Relaxed structures from a DFT study of the aqueous cleavage of the Si-Si bond of Si(OSiH3)(SiH3)2-SiH3 (a cluster model of silicon under its native oxide) by HF; 3 further explicit waters

They can include metastable forms and fragments. Learned potentials proposed many of the starting structures.

The reactants' complex (1 F, 19 H, 4 O and 5 Si atoms, singlet), relaxed in B3LYP-D4 in a continuum of water:
29
pbc="F F F"
Si -2.83 -1.538 0.609
O -1.375 -0.852 0.188
Si -0.266 -0.995 -1.073
Si 1.516 -2.345 -0.346
Si -1.275 -1.977 -2.963
Si 0.509 1.147 -1.653
F -0.759 3.176 1.505
O -0.5 0.896 2.203
O 2.179 0.942 2.382
O 1.99 3.585 1.587
H -3.653 -1.711 -0.613
H -3.489 -0.618 1.561
H -2.597 -2.856 1.243
H 2.498 -2.495 -1.452
H 1.029 -3.692 0.053
H 2.2 -1.723 0.819
H -0.222 -2.132 -4.001
H -2.364 -1.124 -3.506
H -1.833 -3.316 -2.64
H 1.253 1.031 -2.936
H -0.635 2.078 -1.841
H 1.423 1.702 -0.624
H -0.789 0.268 1.506
H -0.683 2.181 1.788
H 0.49 0.793 2.277
H 2.595 0.399 1.694
H 2.246 1.874 2.056
H 2.326 3.731 0.689
H 1.015 3.57 1.488

The products' complex (1 F, 19 H, 4 O and 5 Si atoms, singlet), relaxed in B3LYP-D4 in a continuum of water:
29
pbc="F F F"
Si 0.48 0.173 2.465
O -0.053 0.086 0.893
Si -0.637 1.117 -0.267
Si -0.006 3.349 0.124
Si -0.377 0.247 -2.432
Si -3.195 -2.031 0.422
F -2.266 1.089 0.013
O 3.119 -1.223 -0.485
O 0.788 -2.562 0.164
O 2.047 1.288 -0.745
H 1.928 0.477 2.483
H -0.265 1.235 3.181
H 0.229 -1.145 3.087
H 0.937 3.422 1.271
H -1.195 4.185 0.448
H 0.646 3.918 -1.082
H -1.697 -0.132 -3.006
H 0.223 1.289 -3.304
H 0.497 -0.952 -2.431
H -4.384 -1.209 0.092
H -3.607 -3.454 0.534
H -2.617 -1.59 1.713
H 2.412 1.665 -1.559
H 0.31 -1.728 0.334
H 0.366 -2.933 -0.626
H -2.185 -1.907 -0.655
H 2.334 -1.777 -0.256
H 2.464 0.395 -0.66
H 3.706 -1.29 0.284

An intermediate (1 F, 19 H, 4 O and 5 Si atoms, singlet), relaxed in B3LYP-D4 in a continuum of water:
29
pbc="F F F"
Si 1.06 -2.504 -0.321
O 0.609 -0.945 -0.034
Si 0.615 0.554 -1.219
Si 0.694 2.11 0.539
Si 2.683 0.092 -2.239
Si -1.385 -0.122 -2.248
F 0.535 2.008 -2.349
O -0.163 -0.156 3.972
O -3.061 0.823 1.054
O -1.201 -0.856 1.708
H 1.1 -2.769 -1.783
H 0.068 -3.415 0.307
H 2.398 -2.8 0.252
H 1.692 3.172 0.232
H -0.622 2.798 0.704
H 1.052 1.542 1.869
H 2.513 -0.189 -3.693
H 3.564 1.289 -2.131
H 3.439 -1.055 -1.66
H -1.956 -1.39 -1.707
H -2.439 0.925 -2.116
H -1.178 -0.326 -3.711
H -0.811 -0.56 2.601
H -0.825 0.046 4.654
H 0.336 0.67 3.854
H -2.688 1.638 0.679
H -3.66 0.484 0.369
H -0.44 -0.865 0.984
H -1.928 -0.198 1.433
